Relaxed structures: amorphous Ni61Au22B17

A learned potential made each cell by melting and quenching, and DFT then relaxed it at 0 K.

A cell of the glass, with its volume free (Au21B17Ni60), relaxed in r2SCAN:
98
Lattice="10.4069 0 0 0 10.4069 0 0 0 10.4069" pbc="T T T"
Ni 5.898 0.078 0.059
B 10.276 8.522 0.121
Ni 7.88 1.385 0.165
Ni 2.698 4.873 0.2
Ni 0.288 5.543 0.249
Au 8.107 8.996 0.206
Ni 1.886 0.928 0.283
Ni 3.484 7.565 0.276
B 5.993 2.091 0.394
Au 7.532 6.136 0.4
Au 8.907 3.779 0.736
B 2.882 2.839 0.794
Ni 10.009 0.032 0.878
Ni 0.988 3.181 1.019
Ni 4.672 3.607 1.108
Ni 3.767 9.91 1.05
Ni 1.507 8.958 1.284
B 3.82 5.778 1.723
B 0.645 1.426 1.822
Ni 1.944 6.458 1.832
Ni 5.435 6.939 1.945
Au 9.675 7.206 1.864
Ni 5.033 1.367 2.025
Ni 6.901 2.929 2.012
Au 6.148 9.357 2.243
Ni 9.051 1.69 2.265
Ni 2.608 1.598 2.535
Ni 2.709 4.123 2.576
Ni 0.365 4.892 2.579
Ni 3.472 8.052 2.629
Ni 5.196 4.943 3.031
B 5.222 3 3.119
Au 8.743 9.449 3.078
Ni 0.634 0.031 3.169
B 2.354 9.548 3.165
Ni 8.797 4.114 3.366
Au 7.423 6.262 3.442
Ni 7.039 1.037 3.541
Ni 0.451 2.531 3.562
Ni 1.064 7.981 3.572
Ni 4.158 10.137 3.59
B 1.428 6.027 3.798
B 8.449 2.33 4.047
Ni 3.362 6.143 4.119
B 2.319 2.77 4.213
Ni 6.714 3.547 4.446
Ni 9.862 6.233 4.377
Au 5.429 7.887 4.403
Ni 4.923 1.688 4.539
Ni 3.918 3.765 4.619
Ni 9.448 0.838 4.825
Ni 1.298 4.334 4.853
Ni 2.864 8.56 4.971
Au 2.254 0.724 5.081
B 8.333 5.057 5.189
Ni 5.661 5.49 5.435
Au 7.511 9.342 5.514
Ni 9.33 3.265 5.575
Au 10.15 8.545 5.722
Ni 1.574 6.542 5.821
Au 7.217 1.625 6.038
Ni 7.842 6.766 6.215
Au 4.63 10.119 6.25
Ni 2.457 2.821 6.563
Ni 4.986 2.997 6.61
Ni 3.427 5.018 6.564
Ni 9.822 5.413 6.575
Ni 7.362 4.415 6.805
B 1.461 4.685 6.759
Au 4.393 7.351 6.813
Au 0.414 0.948 7.022
B 5.407 4.775 7.243
Au 1.997 8.616 7.426
Ni 0.252 3.378 7.622
Au 6.684 8.558 7.97
B 3.743 2.298 8.055
Ni 2.716 0.636 8.261
Au 5.789 1.16 8.264
Au 8.263 2.651 8.331
Au 9.519 7.526 8.308
Au 8.655 10.357 8.251
Ni 0.968 5.536 8.424
Ni 6.331 6.025 8.37
Ni 3.21 6.135 8.683
Ni 4.419 4.003 8.773
Ni 8.946 5.046 8.815
B 4.733 7.265 9.044
Ni 4.239 9.282 8.994
Ni 2.139 2.983 9.161
Ni 0.64 9.828 9.235
B 0.303 3.939 9.541
Ni 10.303 1.856 9.654
Ni 1.339 7.505 9.76
Ni 6.548 3.783 9.93
B 2.507 9.457 9.934
Ni 4.085 1.731 10.06
Ni 5.009 5.703 10.381
Ni 5.836 8.061 10.355

A cell of the glass, with its volume free (Au23B17Ni62), relaxed in r2SCAN:
102
Lattice="10.5738 0 0 0 10.5738 0 0 0 10.5738" pbc="T T T"
Ni 2.31 0.66 0.109
Ni 8.114 4.321 0.176
Ni 10.358 0.348 0.459
Ni 3.443 9.109 0.648
Ni 8.455 1.903 0.672
Ni 2.021 4.759 0.785
Ni 6.023 5.737 0.833
Ni 10.275 3.848 1.058
Ni 9.436 6.188 1.198
Ni 5.994 8.408 1.19
Au 3.639 6.675 1.439
Ni 1.129 6.929 1.393
Ni 1.152 9.239 1.445
Ni 8.676 8.636 1.621
Ni 6.549 2.985 1.67
B 7.383 6.939 1.722
Ni 6.846 0.14 1.775
B 8.827 0.287 1.788
Ni 4.682 1.495 1.777
B 4.858 10.101 1.798
Au 1.979 2.475 1.886
B 8.561 3.358 2.033
B 0.964 0.489 2.115
B 0.599 5.207 2.117
Ni 2.893 0.039 2.527
Ni 10.115 1.87 2.49
Au 4.414 4.294 2.525
Ni 7.457 4.951 2.6
B 10.405 8.012 2.607
Ni 4.218 8.666 2.949
Ni 5.813 6.765 3.006
Ni 10.016 10.011 3.068
Ni 7.944 1.657 3.288
Ni 8.597 6.932 3.324
Ni 9.723 4.452 3.355
Ni 7.008 8.813 3.397
Ni 1.794 4.408 3.545
Ni 5.393 0.211 3.749
Ni 0.494 6.445 3.724
Ni 1.478 8.664 3.737
Ni 3.443 2.011 3.901
Ni 5.725 2.668 3.945
B 7.395 0 4.117
Ni 1.192 0.813 4.096
Au 3.049 6.666 4.315
B 8.007 5.447 4.493
Ni 6.039 5.129 4.61
Ni 7.891 3.511 4.783
Ni 9.987 2.529 4.89
B 0.422 4.272 4.952
Au 9.73 8.278 5.073
Au 3.252 10.081 5.053
Ni 9.236 0.32 5.222
Au 5.247 8.193 5.22
Au 3.712 4.211 5.417
Ni 1.697 2.753 5.453
Ni 7.474 7.049 5.541
Ni 6.832 1.279 5.577
Ni 9.686 5.671 5.595
Ni 7.354 9.521 5.746
B 0.454 1.096 5.894
Ni 4.29 1.772 6.095
Ni 0.877 9.751 6.07
Ni 6.049 3.413 6.234
B 9.327 3.755 6.379
Ni 7.732 4.98 6.663
Ni 2.202 0.873 6.915
Au 5.136 6.005 6.897
Au 1.15 4.871 6.984
Ni 5.048 10.248 7.024
Au 3.209 8.042 7.079
B 5.835 1.742 7.347
Ni 0.011 2.362 7.289
Ni 8.037 2.609 7.379
Au 0.615 7.458 7.442
Au 9.258 9.5 7.552
Ni 2.598 2.989 7.831
Ni 7.144 0.378 7.879
Au 6.705 8.269 7.885
Ni 8.811 6.729 8.034
Ni 4.834 3.607 8.092
Ni 9.447 4.337 8.441
Ni 4.191 1.385 8.588
Ni 0.731 10.507 8.705
B 2.222 1.245 8.788
Ni 3.044 9.85 8.781
Ni 9.261 1.201 8.923
Au 3.038 5.329 8.932
Au 6.648 5.243 8.96
B 8.592 2.906 9.425
Au 4.796 7.387 9.596
Au 6.454 2.318 9.688
Au 0.805 2.749 9.711
Ni 2.161 7.597 9.744
Ni 0.442 5.664 9.754
B 9.07 5.881 9.791
Au 10.23 8.212 10.035
Au 5.352 10.241 9.972
B 1.636 9.444 10.126
Au 8.015 9.904 10.102
Ni 7.679 7.227 10.287
Au 3.931 3.183 10.533

A cell of the glass, with its volume free (Au21B17Ni60), relaxed in r2SCAN:
98
Lattice="10.4289 0 0 0 10.4289 0 0 0 10.4289" pbc="T T T"
B 5.168 1.448 0.024
Ni 2.258 4.126 0.018
Ni 3.428 0.178 0.236
Ni 5.466 3.439 0.228
Ni 5.861 9.987 0.246
Au 0.785 6.355 0.298
Ni 1.546 1.794 0.567
Ni 6.633 7.771 0.931
Ni 9.268 8.17 0.851
B 1.498 10.238 0.903
B 8.372 1.629 1.324
B 6.328 4.926 1.273
Ni 8.269 5.993 1.349
Ni 3.496 7.273 1.267
Ni 8.046 10.08 1.439
Ni 3.83 2.27 1.457
Ni 4.074 4.918 1.606
B 5.278 6.507 1.565
Ni 7.884 3.579 1.699
Ni 6.409 1.446 1.776
Ni 10.09 2.536 1.827
Ni 0.982 8.561 1.821
Ni 10.254 0.171 1.995
Ni 10.276 4.883 2.138
B 6.361 9.358 2.07
B 9.935 6.903 2.241
Au 4.563 0.061 2.708
Ni 5.669 3.435 2.731
Au 1.953 3.631 2.667
Ni 1.597 6.47 2.744
Ni 2.045 0.692 2.754
Ni 5.302 7.967 2.917
Ni 8.018 7.963 2.924
Ni 6.431 5.77 3.051
Ni 8.553 1.356 3.362
B 0.316 1.6 3.423
B 8.921 9.702 3.371
B 3.964 4.091 3.487
Au 2.856 8.646 3.533
Ni 8.886 5.877 3.726
Ni 6.943 9.873 3.846
Ni 3.77 2.204 3.911
Ni 10.305 7.972 3.907
Ni 10.204 3.401 4.073
Au 3.843 6.174 4.129
Au 7.703 3.765 4.336
Ni 10.387 0.009 4.484
Ni 0.825 5.497 4.681
Au 6.154 1.571 4.773
B 1.555 7.348 4.821
Ni 1.618 1.704 5.031
Ni 5.251 4.049 5.001
Au 6.549 7.416 5.131
Ni 3.662 0.226 5.178
Ni 2.806 4.038 5.29
B 8.94 7.041 5.277
Ni 8.642 9.003 5.338
Ni 1.663 9.281 5.594
Ni 9.276 5.112 5.917
Au 9.248 2.076 6.026
Ni 0.735 3.737 6.325
Ni 0.125 7.582 6.312
Ni 6.958 5.199 6.353
Ni 2.197 6.415 6.439
Au 4.111 8.462 6.467
Au 6.504 9.835 6.578
B 2.269 2.575 6.688
Au 4.408 2.3 6.806
Au 4.538 5.692 6.82
Au 10.201 10.231 7.12
Ni 2.425 0.589 7.225
Ni 8.426 6.941 7.215
Au 7.04 1.902 7.564
Ni 6.152 7.42 7.846
Ni 2.747 4.129 7.868
Ni 8.428 4.061 7.898
Ni 2.027 8.596 7.865
Au 0.306 5.522 8.063
Ni 5.706 4.045 8.348
B 7.074 5.609 8.279
Au 0.87 2.363 8.496
Ni 4.894 0.425 8.603
B 3.121 9.962 8.818
Au 10.138 8.154 8.889
Au 2.98 6.39 9.086
Au 7.965 9.906 9.054
Ni 1.185 0.015 9.348
Ni 3.602 2.335 9.418
Ni 4.404 8.491 9.382
Ni 7.871 7.031 9.53
B 6.362 8.38 9.508
B 4.035 4.326 9.57
Ni 7.422 4.655 9.983
Ni 5.385 5.968 10.032
Ni 7.272 1.962 10.056
Au 9.809 3.901 10.159
Ni 9.613 1.151 10.251
Ni 2.153 8.583 10.261

A cell of the glass, with its volume free (Au23B17Ni62), relaxed in r2SCAN:
102
Lattice="10.5911 0 0 0 10.5911 0 0 0 10.5911" pbc="T T T"
Au 9.989 5.927 0.02
Ni 6.017 5.862 0.306
B 6.343 7.982 0.323
Au 3.431 1.26 0.6
Ni 4.809 9.265 0.605
Au 0.025 1.624 0.774
B 7.017 0.724 0.931
Ni 8.146 4.256 1.101
Au 2.596 4.742 1.193
Ni 7.927 7.129 1.152
Au 0.978 9.527 1.153
Ni 8.797 10.53 1.171
B 4.246 6.286 1.344
Ni 3.028 7.863 1.295
Ni 6.267 2.621 1.468
Ni 10.569 4.02 1.707
Ni 6.857 9.29 1.953
Ni 5.36 0.525 2.063
B 7.046 5.621 2.12
Ni 8.467 2.107 2.257
Ni 1.818 2.532 2.309
Ni 5.1 4.697 2.32
Au 0.841 6.504 2.342
Ni 5.767 7.154 2.299
Au 9.386 8.489 2.744
Ni 9.002 5.711 2.816
Au 2.749 0.163 2.937
Ni 4.177 2.437 3.045
B 9.197 3.749 3.117
Ni 4.592 9.007 3.166
Ni 7.224 4.095 3.347
Ni 3.649 6.631 3.283
Au 0.043 0.556 3.406
Ni 2.024 8.462 3.386
Ni 8.07 0.023 3.543
B 6.115 10.355 3.686
Ni 6.437 1.8 3.816
Au 2.666 4.339 3.949
Ni 0.263 3.189 4.05
B 5.442 3.503 4.072
Ni 7.245 6.7 4.318
B 5.16 7.361 4.326
Ni 8.717 2.16 4.74
Ni 2.27 1.821 4.83
Ni 5.32 5.319 4.777
Ni 1.797 6.606 4.779
Au 9.927 6.78 4.934
Ni 8.942 4.492 5.041
Ni 6.212 8.92 4.995
Au 4.468 0.473 5.074
B 9.045 0.309 5.242
Ni 8.613 8.918 5.225
Ni 3.554 8.221 5.286
Au 0.861 9.251 5.5
Ni 6.783 3.447 5.591
Ni 4.292 3.09 5.722
Ni 7.098 0.501 5.814
Ni 0.162 1.242 5.938
B 10.123 3.135 5.934
Ni 1.486 3.72 6.136
B 7.381 7.567 6.102
Ni 5.472 7.193 6.412
Au 3.403 5.549 6.485
Ni 7.432 5.632 6.624
B 2.698 2.16 6.739
Ni 4.79 9.544 7.018
Ni 9.104 10.348 7.082
Ni 2.233 0.199 7.178
Au 1.124 6.976 7.186
Au 9.97 4.774 7.395
Ni 7.051 9.043 7.444
Ni 9.092 2.278 7.515
Au 9.1 7.56 7.545
Ni 4.437 1.302 7.55
B 0.141 0.625 7.852
Au 6.21 2.986 7.935
Ni 3.322 7.883 7.903
Ni 0.981 2.378 8.012
Ni 3.358 3.467 8.082
Ni 0.378 9.259 8.155
Ni 7.297 0.756 8.256
Au 5.393 5.611 8.347
B 5.748 10.216 8.625
B 2.813 1.623 8.709
B 2.19 9.247 8.778
Au 1.604 5.129 9.108
Ni 5.334 8.242 9.092
Au 7.887 4.639 9.204
Ni 3.792 10.275 9.189
Ni 9.468 0.507 9.34
Ni 7.405 7.193 9.355
Ni 1.415 0.402 9.517
Ni 10.088 3.419 9.698
Ni 1.498 7.735 9.864
B 3.407 8.394 9.922
Ni 5.704 1.147 10.025
Ni 3.692 6.433 10.047
Ni 1.91 2.866 10.132
Ni 7.126 9.715 10.102
Au 9.511 8.582 10.16
Ni 7.998 2.074 10.345
Au 4.715 3.66 10.326

A cell of the glass, with its volume free (Au21B17Ni60), relaxed in r2SCAN:
98
Lattice="10.4082 0 0 0 10.4082 0 0 0 10.4082" pbc="T T T"
B 4.462 5.365 0.11
B 5.292 9.027 0.168
Ni 0.933 4.656 0.317
Au 7.721 1.618 0.406
Ni 5.6 3.173 0.446
Ni 7.055 7.444 0.393
B 1.728 9.823 0.458
B 7.684 5.527 0.628
Ni 3.267 3.997 0.934
Ni 3.603 9.574 1.076
Ni 3.166 6.465 1.342
Ni 6.617 9.831 1.326
Ni 5.858 5.605 1.533
Au 0.367 6.836 1.533
Ni 3.865 1.557 1.645
Au 1.217 1.208 1.752
Ni 7.414 3.732 1.921
Ni 5.13 7.855 1.88
Au 10.022 3.59 2.093
Au 8.636 8.385 2.244
Ni 1.525 8.991 2.209
Ni 6.139 1.559 2.537
Ni 8.258 5.877 2.474
Ni 4.951 3.642 2.618
Ni 1.853 4.858 2.641
B 3.394 8.32 2.681
Ni 8.509 1.711 2.976
Ni 4.908 9.937 3.071
Ni 4.226 5.865 3.394
Ni 2.963 2.948 3.472
B 4.344 1.389 3.596
Ni 2.205 7.072 3.617
B 7.17 2.906 3.744
Ni 7.303 10.007 3.709
Au 10.082 10.234 3.652
Ni 6.55 7.326 3.755
Ni 6.463 4.809 3.919
Au 2.523 0.092 4.095
Au 10.372 5.887 4.084
Au 0.653 2.289 4.417
Ni 8.779 3.898 4.363
B 4.349 4.253 4.554
Ni 4.236 8.064 4.566
B 5.905 9.081 4.641
Ni 5.466 2.596 4.71
Ni 2.526 4.899 4.986
Au 8.818 8.178 4.978
Ni 4.946 0.287 5.338
Au 7.645 1.361 5.547
Au 1.116 8.418 5.497
Ni 5.139 5.951 5.625
Ni 7.611 6.076 5.612
Ni 3.249 2.211 5.682
B 6.134 7.638 5.713
Ni 7.076 3.836 6.131
Ni 0.415 4.139 6.057
B 8.944 4.65 6.193
Ni 6.964 9.335 6.345
Ni 2.924 6.856 6.386
Au 9.861 0.084 6.483
Ni 9.918 6.37 6.538
B 5.142 1.916 6.569
Ni 4.718 3.862 6.642
B 1.357 5.729 6.771
Au 2.839 10.113 6.872
Ni 4.735 8.391 7.046
Au 1.292 1.97 7.312
Ni 2.543 4.315 7.364
B 6.215 5.119 7.407
Au 9.102 2.783 7.592
Ni 6.624 7.083 7.622
Ni 5.515 0.319 7.66
Ni 8.191 5.239 7.923
Ni 4.483 5.998 7.894
Au 8.903 8.208 7.913
Ni 3.834 1.877 8.116
Ni 1.179 7.31 8.067
Ni 7.895 0.432 8.199
Ni 0.301 4.95 8.426
B 3.252 7.594 8.37
Au 6.483 2.657 8.454
Au 0.723 9.833 8.872
Ni 6.448 9.042 9.016
Ni 4.328 4.008 9.052
Ni 3.903 9.39 9.073
Ni 2.132 3.18 9.411
Ni 2.653 5.746 9.392
Ni 6.335 5.342 9.532
B 0.768 6.393 9.792
Ni 2.587 0.877 9.912
Au 10.323 2.107 9.944
Ni 9.168 6.423 9.85
Ni 4.684 7.259 9.878
Ni 5.201 0.758 10.138
Ni 8.564 4.067 10.07
B 3.872 2.382 10.175
Ni 2.088 8.008 10.19
Au 8.772 9.554 10.264

A cell of the glass, with its volume free (Au23B17Ni62), relaxed in r2SCAN:
102
Lattice="10.5878 0 0 0 10.5878 0 0 0 10.5878" pbc="T T T"
Ni 8.923 9.48 0.036
Ni 5.198 6.268 0.085
Ni 0.011 7.567 0.181
Ni 6.718 8.15 0.341
Ni 1.085 9.637 0.268
Au 3.717 2.879 0.39
Au 3.597 10.366 0.539
Ni 1.427 1.323 0.62
Ni 9.674 2.271 0.674
Ni 2.795 7.779 0.717
B 7.131 10.07 0.796
B 10.145 0.387 0.852
Ni 7.64 5.955 0.889
B 8.704 7.66 0.863
B 4.707 7.957 1.186
Au 6.095 1.496 1.307
Au 1.174 3.759 1.335
Au 3.467 5.433 1.696
Ni 1.112 6.253 1.801
B 1.184 8.243 1.765
Au 5.851 4.249 1.867
Ni 8.383 0.561 2.002
Ni 5.541 9.587 2.027
Ni 10.195 9.413 2.245
Ni 7.8 8.704 2.349
B 2.102 1.576 2.415
Au 9.269 4.466 2.398
Ni 5.801 6.894 2.443
Ni 9.619 7.055 2.521
Ni 2.053 9.911 2.627
Ni 0.169 1.168 2.67
Ni 4.03 1.247 2.695
B 7.72 6.634 2.726
Ni 7.596 2.71 3.131
Ni 2.92 3.246 3.13
Ni 3.702 7.841 3.173
Ni 1.052 7.874 3.702
Ni 6.418 0.685 3.844
Ni 6.77 5.385 4.019
B 9.794 8.489 4.004
Au 2.194 5.546 4.09
Ni 4.089 10.047 4.09
Ni 6.124 8.716 4.242
Ni 8.437 9.88 4.239
Ni 2.142 1.082 4.301
Au 5.296 3.15 4.346
Au 0.487 3.276 4.281
Ni 9.133 1.52 4.441
B 5.157 6.958 4.356
Ni 8.134 7.424 4.514
Ni 0.193 10.244 4.557
B 4.176 1.302 4.948
Ni 8.636 3.943 5.034
Au 10.224 5.953 4.964
Ni 2.18 9.205 5.181
Ni 2.958 2.942 5.526
B 7.393 0.234 5.571
B 7.903 5.722 5.601
Ni 4.289 8.226 5.724
Ni 7.26 2.192 5.766
Au 4.17 5.305 5.911
Ni 10.107 8.375 5.932
Ni 5.46 10.448 5.929
Ni 6.268 6.888 6.062
Ni 3.095 0.44 6.398
Ni 6.573 4.463 6.369
Ni 9.211 0.142 6.492
Au 0.726 1.672 6.532
Au 1.859 6.934 6.505
Ni 7.445 8.982 6.452
Ni 4.938 2.118 6.76
B 8.204 3.576 6.991
B 2.813 8.952 7.049
Ni 8.574 6.811 7.065
Au 10.249 4.553 7.324
B 5.735 8.42 7.337
Ni 0.929 9.683 7.295
Ni 6.977 0.674 7.52
Ni 4.122 7.176 7.874
Ni 4.396 9.716 7.941
Ni 9.067 2.102 7.992
Au 2.992 3.393 8.019
Ni 9.246 8.938 8.128
Ni 6.805 2.884 8.208
Ni 0.145 7.064 8.36
B 8.555 0.116 8.463
Ni 7.897 5.029 8.494
Au 5.191 4.791 8.632
Ni 6.437 7.047 8.61
Au 2.372 0.695 8.825
Ni 6.876 9.399 8.937
Ni 2.287 8.484 8.961
Au 5.156 1.212 9.246
Au 0.623 2.865 9.241
B 0.324 8.903 9.17
Ni 10.342 0.359 9.288
Au 2.352 5.86 9.452
Ni 8.547 7.192 9.532
Ni 4.691 8.412 9.839
Ni 7.824 0.975 10.034
Au 10.019 5.15 10.215
Au 7.623 3.515 10.525
